Relaxed surfaces of V19S36 (P1)

Miller indices refer to the conventional cell with roughly a = 8.2 Å, b = 10.0 Å, c = 17.3 Å, alpha = 90.0°, beta = 134.4°, gamma = 90.0°. A slab's termination, or an adsorbate's site, needn't be the most stable one. Unless it was free, the lattice is the bulk crystal's, which may come from another functional.

A (100) slab (72 S and 38 V atoms, net moment 46 μB), relaxed in r2SCAN with the first 37 atoms held:
110
Lattice="9.9742 0 0 -0.0094 17.2856 0 0 0 26.2781" pbc="T T F"
V 3.479 5.998 11.526
V 1.952 14.649 11.525
V 3.509 0.331 11.643
V 9.676 0.267 11.594
V 9.812 6.087 11.58
V 1.636 9.021 11.62
V 6.779 11.576 11.555
V 3.119 11.699 11.634
V 6.598 0.079 11.734
V 5.03 3.182 11.669
V 8.28 3.19 11.661
V 6.622 5.858 11.666
V 8.459 8.894 11.706
V 9.958 11.578 11.734
V 8.225 14.834 11.705
V 1.492 3.348 11.789
V 4.796 8.932 11.804
V 5.202 14.61 11.79
S 6.62 7.927 12.912
S 6.618 2.145 12.978
S 3.262 2.24 12.973
S 9.906 2.163 13.036
S 4.985 10.807 13.027
S 0.047 13.702 12.992
S 1.651 16.542 12.956
S 1.631 5.128 13.057
S 4.969 5.053 13.083
S 8.286 5.062 13.079
S -0.003 7.924 13.075
S 3.28 7.892 13.059
S 8.284 10.76 13.138
S 3.343 13.651 13.102
S 6.713 13.69 13.122
S 4.961 16.573 13.135
S 1.635 10.773 13.171
S 8.265 16.623 13.176
V 1.602 14.645 14.535
S 1.665 3.244 6.944
V 1.619 3.044 8.964
S 9.926 4.138 10.138
S 5.026 1.192 10.234
S 8.21 1.183 10.219
S 3.26 4.088 10.167
S 6.62 4.091 10.175
S 5 7.019 10.241
S 8.261 7.012 10.225
S 3.317 9.839 10.217
S 9.962 9.849 10.183
S 3.422 15.597 10.212
S 6.639 15.572 10.216
S 1.606 1.197 10.297
S 6.647 9.832 10.259
S 1.614 12.686 10.252
S 1.665 7.006 10.363
S 4.977 12.691 10.445
S 8.342 12.767 10.4
S 0.028 15.589 10.366
S 3.387 3.942 16.047
S 6.802 9.85 16.042
S 8.279 12.741 16.05
S 6.603 15.542 16.03
S 3.321 15.585 16.042
S 5.019 1.187 16.121
S 1.71 1.257 16.078
S 6.71 3.996 16.114
S 0.044 4.071 16.062
S 8.33 6.879 16.076
S 9.862 9.861 16.057
S 1.615 12.718 16.055
S 5 12.674 16.06
S 8.315 1.172 16.205
S 3.329 9.759 16.246
S 0.046 15.602 16.161
S 4.965 6.965 16.3
S 1.78 6.996 16.448
V 3.467 5.611 17.326
V 5.299 9.052 17.31
V 1.419 9.155 17.337
V 6.503 0.037 17.446
V 0.139 0.442 17.475
V 8.445 3.124 17.512
V 6.776 5.834 17.544
V 9.872 5.903 17.527
V 3.338 11.867 17.472
V 6.692 11.883 17.549
V 4.977 14.528 17.483
V 1.78 14.586 17.525
V 8.167 14.569 17.502
V 3.286 0.165 17.553
V 5.266 2.981 17.636
V 1.55 3.156 17.585
V 8.34 8.609 17.616
V 9.834 11.95 17.58
S 3.363 2.146 18.793
S 4.996 10.745 18.834
S 8.294 10.742 18.807
S 8.34 16.552 18.753
S 4.993 4.979 18.914
S 1.79 5.058 18.875
S 0.109 7.929 18.904
S 6.58 7.898 18.887
S 1.608 10.8 18.857
S 9.95 13.725 18.929
S 4.967 16.477 18.918
S 1.658 16.557 18.916
S 6.743 2.057 18.959
S 0.052 2.173 19.02
S 8.354 5.001 19.036
S 3.35 13.625 18.971
S 6.625 13.67 18.988

A (100) slab (72 S and 38 V atoms, net moment 46 μB), relaxed in r2SCAN with the first 54 atoms held:
110
Lattice="9.9742 0 0 -0.0094 17.2856 0 0 0 24.7427" pbc="T T F"
S 6.62 7.927 10.018
S 6.618 2.145 10.084
S 3.262 2.24 10.078
S 9.906 2.163 10.142
S 4.985 10.807 10.133
S 0.047 13.702 10.098
S 1.651 16.542 10.062
S 1.631 5.128 10.163
S 4.969 5.053 10.188
S 8.286 5.062 10.185
S -0.003 7.924 10.181
S 3.28 7.892 10.165
S 8.284 10.76 10.243
S 3.343 13.651 10.208
S 6.713 13.69 10.228
S 4.961 16.573 10.241
S 1.635 10.773 10.277
S 8.265 16.623 10.282
V 1.602 14.645 11.641
S 9.957 4.138 13.117
S 3.414 9.893 13.148
S 3.245 15.648 13.142
S 6.601 15.662 13.113
S 9.911 15.694 13.102
S 4.989 1.302 13.168
S 8.252 1.302 13.162
S 3.302 4.131 13.15
S 6.638 4.118 13.192
S 1.605 6.982 13.19
S 6.63 9.862 13.15
S 5.012 12.769 13.17
S 8.2 12.761 13.159
S 1.658 1.292 13.287
S 8.329 7.055 13.322
S 0.027 9.889 13.295
S 1.588 12.837 13.287
S 4.969 6.982 13.369
V 3.472 0.29 14.454
V 9.805 0.379 14.507
V 1.629 3.313 14.547
V 6.773 5.868 14.483
V 1.945 8.941 14.453
V 9.66 11.844 14.522
V 6.615 0.15 14.593
V 8.452 3.185 14.634
V 3.112 5.991 14.561
V 8.218 9.126 14.633
V 3.493 11.908 14.57
V 5.014 14.759 14.597
V 8.263 14.768 14.588
V 4.789 3.224 14.732
V 9.951 5.87 14.662
V 6.582 11.657 14.661
V 1.476 14.926 14.716
S 5.002 1.202 7.35
S 8.223 1.206 7.337
S 3.265 4.088 7.297
S 6.624 4.068 7.301
S 9.919 4.119 7.276
S 4.979 6.998 7.346
S 8.265 6.994 7.328
S 3.317 9.832 7.329
S 9.961 9.839 7.292
S 3.423 15.611 7.321
S 6.639 15.593 7.336
S 6.645 9.823 7.37
S 1.612 12.69 7.361
S 1.598 1.211 7.53
S 1.648 6.986 7.481
S 8.337 12.764 7.505
S 0.028 15.594 7.472
S 4.977 12.692 7.551
V 3.462 5.939 8.636
V 1.962 14.668 8.621
V 9.696 0.285 8.682
V 6.597 5.849 8.741
V 9.792 6.01 8.677
V 1.637 9.017 8.726
V 6.785 11.567 8.651
V 3.117 11.705 8.739
V 3.438 0.404 8.763
V 4.959 3.196 8.761
V 8.36 3.217 8.801
V 1.539 3.363 8.773
V 8.473 8.871 8.82
V 9.958 11.576 8.841
V 8.22 14.847 8.823
V 6.569 0.108 8.859
V 4.79 8.916 8.92
V 5.2 14.616 8.895
V 5.226 8.904 14.709
S 6.613 2.216 15.836
S 1.658 10.881 15.893
S 6.602 13.72 15.913
S 3.249 13.816 15.904
S 3.269 2.18 15.986
S 9.967 2.214 16.007
S 4.976 5.103 15.962
S 0.001 7.979 15.987
S 9.883 13.738 15.972
S 4.948 16.627 16.016
S 8.271 16.638 16.012
S 1.609 16.703 15.993
S 1.631 5.062 16.109
S 8.265 5.052 16.075
S 3.38 7.938 16.068
S 6.712 7.983 16.073
S 4.96 10.858 16.072
S 8.263 10.916 16.119
V 1.639 8.991 17.181

A (10-1) slab (72 S and 38 V atoms, net moment 46 μB), relaxed in r2SCAN with the first 65 atoms held:
110
Lattice="9.9742 0 0 -0.0164 12.9588 0 0 0 32.157" pbc="T T F"
V 6.773 10.393 11.559
V 3.112 10.538 11.574
V 9.951 10.475 11.719
S 0.04 12.938 11.888
S 6.723 0.027 12.01
S 3.336 12.942 12.009
S 4.989 5.723 12.436
S 8.252 5.721 12.43
S 1.658 5.768 12.547
V 1.611 1.515 12.843
V 1.629 8.139 12.765
V 8.452 8.064 12.899
V 4.789 8.143 12.97
S 4.978 10.367 13.22
S 8.277 10.375 13.34
S 1.628 10.401 13.364
S 3.254 3.085 13.733
S 6.611 3.084 13.702
S 9.921 3.108 13.677
V 3.472 5.397 14.04
V 9.805 5.5 14.047
V 6.615 5.334 14.227
S 6.613 7.742 14.411
S -0.01 7.813 14.558
S 3.273 7.777 14.558
S 8.209 0.513 15.046
S 5.022 0.526 15.052
S 1.597 0.639 15.125
V 5.023 2.945 15.433
V 8.273 2.949 15.421
V 1.485 3.147 15.464
S 1.624 5.307 15.798
S 8.279 5.258 15.847
S 4.962 5.252 15.854
S 3.408 10.905 16.324
S 6.623 10.878 16.34
S 0.02 10.968 16.457
V 9.669 0.306 16.675
V 3.502 0.386 16.689
V 6.591 0.202 16.884
S 3.255 2.689 17.02
S 6.611 2.606 17.068
S 9.899 2.648 17.111
S 1.598 8.324 17.67
S 4.962 8.404 17.83
S 8.322 8.448 17.755
V 1.938 10.64 17.918
V 8.211 10.887 17.995
V 5.188 10.724 18.172
S 1.653 0.016 18.346
S 4.964 0.124 18.491
S 8.267 0.187 18.506
S 3.295 5.758 18.915
S 9.95 5.75 18.882
S 6.631 5.766 18.958
V 6.766 7.909 19.325
V 3.105 8.054 19.34
V 9.944 7.991 19.484
S 0.033 10.454 19.653
S 3.329 10.457 19.774
S 6.699 10.501 19.775
S 4.982 3.239 20.202
S 8.245 3.236 20.196
S 1.651 3.284 20.312
V 1.622 5.655 20.53
S 5.064 3.394 7.575
S 8.37 3.43 7.586
S 1.708 3.495 7.868
S 3.437 0.41 8.489
S 6.699 0.385 8.549
S 0.03 0.42 8.566
V 3.51 2.595 8.882
V 9.88 2.541 8.959
V 6.773 2.558 8.968
S 1.619 10.798 9.886
S 8.346 10.878 9.94
S 4.971 10.89 10.073
V 1.832 0.177 10.236
V 5.026 0.296 10.301
V 8.16 0.24 10.379
S 1.704 2.574 10.649
S 5.044 2.685 10.613
S 8.346 2.612 10.679
S 3.309 8.243 11.144
S 9.957 8.232 11.11
S 6.642 8.248 11.186
V 1.562 11.909 20.636
V 8.438 5.602 20.66
V 4.818 5.671 20.708
S 4.969 7.9 21
S 1.622 7.911 21.135
S 8.269 7.903 21.117
S 6.634 0.666 21.327
S 9.77 0.582 21.353
S 3.255 0.575 21.687
V 3.43 3.084 21.831
V 6.635 3.02 21.921
V 9.816 3.063 21.853
S 6.624 5.326 22.228
S 0.002 5.317 22.352
S 3.264 5.337 22.358
S 1.799 11.125 22.699
V 5.151 0.699 22.923
V 1.151 0.351 23.066
V 8.111 0.537 23.146
S 1.62 2.517 23.514
S 8.258 2.717 23.642
S 4.966 2.775 23.635
S 6.307 12.643 24.423
S 9.665 12.649 24.582

A (001) slab (36 S and 19 V atoms, net moment 23 μB), relaxed in r2SCAN with the first 19 atoms held:
55
Lattice="8.1533 0 0 -0.0085 9.9742 0 0 0 25.5405" pbc="T T F"
S 0.304 3.415 11.41
S 0.325 6.63 11.39
S 0.415 0.027 11.511
V 1.904 1.946 11.644
V 2.117 5.197 11.801
V 1.897 8.219 11.903
S 3.615 0.043 11.995
S 3.727 3.339 12.035
S 3.712 6.709 12.078
S 6.458 5.011 13.479
S 6.454 8.198 13.466
S 6.497 1.586 13.61
V 4.056 1.598 13.749
V 0.147 6.582 13.729
V 8.062 3.493 13.845
V 8.067 9.66 13.765
S 1.601 1.645 13.997
S 1.704 4.956 14.145
S 1.696 8.259 14.21
S 4.404 0.019 7.299
S 4.525 3.333 7.311
S 4.475 6.656 7.343
S 7.623 0.003 7.479
S 7.526 3.335 7.479
S 7.511 6.689 7.473
V 6.062 1.562 7.879
V 6.133 5.019 7.929
V 6.001 8.432 7.909
S 2.341 1.698 9.299
S 2.401 4.971 9.426
S 2.435 8.347 9.529
V 4.048 3.212 9.633
V 4.054 0.144 9.667
V 3.959 6.595 9.659
S 5.737 8.348 10.046
S 5.816 1.662 10.071
S 5.762 5.001 10.071
S 4.363 3.298 15.474
S 4.42 6.585 15.505
S 4.343 9.91 15.469
V 6.164 4.843 15.873
V 6.155 8.352 15.906
V 6.081 1.63 16.001
S 7.715 6.604 16.072
S 7.797 3.274 16.199
S 7.775 9.933 16.154
V 4.15 6.501 17.642
V 4.075 3.37 17.695
V 3.966 9.968 17.674
S 2.526 4.977 18.05
S 2.56 1.649 18.09
S 2.648 8.246 18.138
S 5.746 4.949 18.238
S 5.649 8.286 18.216
S 5.613 1.622 18.312

A (11-1) slab (72 S and 38 V atoms, net moment 46 μB), relaxed in r2SCAN with the first 36 atoms held:
110
Lattice="12.8879 0 0 2.4853 12.7183 0 0 0 25.5381" pbc="T T F"
S 7.516 1.699 11.448
S 10.11 3.682 11.368
S 12.743 5.854 11.411
S 2.369 7.935 11.444
V 5.045 1.845 11.503
S 4.921 10.167 11.535
S 7.483 12.231 11.539
V 7.708 4.217 11.648
V 10.539 5.953 11.745
V 12.733 8.321 11.711
V 5.16 12.605 11.658
V 2.665 10.06 11.817
S 5.411 4.159 11.99
S 8.031 6.354 11.998
S 10.532 8.38 12.034
S 13.158 10.504 12.027
S 2.833 2.158 12.087
S 2.842 12.667 12.135
S 12.728 3.165 13.404
S 2.385 5.352 13.409
S 4.982 7.404 13.421
S 10.19 1.056 13.492
S 7.465 9.539 13.463
S 10.175 11.637 13.513
V 10.429 3.475 13.795
V 12.848 5.434 13.823
V 8 1.344 13.852
V 2.709 7.676 13.904
V 5.046 9.674 13.895
V 8.025 11.789 13.868
S 5.499 1.458 14.023
S 8.054 3.68 13.963
S 13.2 7.819 13.969
S 10.572 5.797 14.092
S 2.754 10.022 14.147
S 5.468 12.101 14.069
S 4.878 4.84 7.327
S 7.443 6.97 7.293
S 10.051 9.018 7.323
S 12.491 11.174 7.322
S 12.706 0.631 7.397
S 2.361 2.649 7.38
S 2.943 7.138 7.511
S 5.53 9.294 7.503
S 13.226 5.113 7.567
S 7.993 11.501 7.596
S 10.616 2.921 7.84
S 8.182 0.913 7.858
V 5.134 7.153 7.931
V 7.837 9.256 7.932
V 10.501 0.604 8.005
V 13.003 2.92 8.027
V 2.563 4.88 7.951
V 10.182 11.262 8.009
S 4.952 2.108 9.279
S 7.586 4.205 9.251
S 12.701 8.399 9.329
S 10.079 6.399 9.442
S 4.941 12.667 9.357
S 2.279 10.644 9.499
V 7.718 6.525 9.613
V 9.044 2.304 9.669
V 5.297 4.483 9.688
V 10.42 8.742 9.655
V 12.767 10.665 9.687
V 2.616 2.264 9.759
V 0.212 0.186 9.905
S 2.861 4.701 10.079
S 5.381 6.872 10.093
S 7.972 8.932 10.064
S 10.616 0.404 10.179
S 13.172 2.619 10.177
S 10.463 11.057 10.18
S 2.384 2.681 15.316
S 4.999 4.833 15.312
S 12.668 0.522 15.371
S 7.538 6.905 15.37
S 10.089 9.06 15.424
S 12.684 11.106 15.425
V 2.569 5.132 15.648
V 12.817 2.954 15.71
V 5.17 7.253 15.741
V 7.631 9.307 15.734
V 3.952 0.772 15.803
V 10.24 0.737 15.853
V 10.367 11.503 15.876
S 10.558 3.116 16.111
S 13.16 5.244 16.14
S 8.01 1.108 16.207
S 2.825 7.396 16.174
S 5.346 9.534 16.209
S 7.984 11.633 16.209
V 5.304 4.591 17.428
V 12.867 0.187 17.486
V 2.543 2.508 17.489
V 7.673 6.606 17.521
V 10.318 8.723 17.54
S 2.401 0.192 17.646
S 4.851 2.217 17.614
V 12.958 10.931 17.595
S 7.493 4.364 17.875
S 9.967 6.557 17.938
S 2.297 10.695 17.919
S 12.518 8.686 17.994
S 13.208 2.478 18.121
S 3.007 4.676 18.102
S 5.45 6.824 18.114
S 8.022 8.895 18.131
S 10.653 0.447 18.196
S 10.627 11.018 18.199
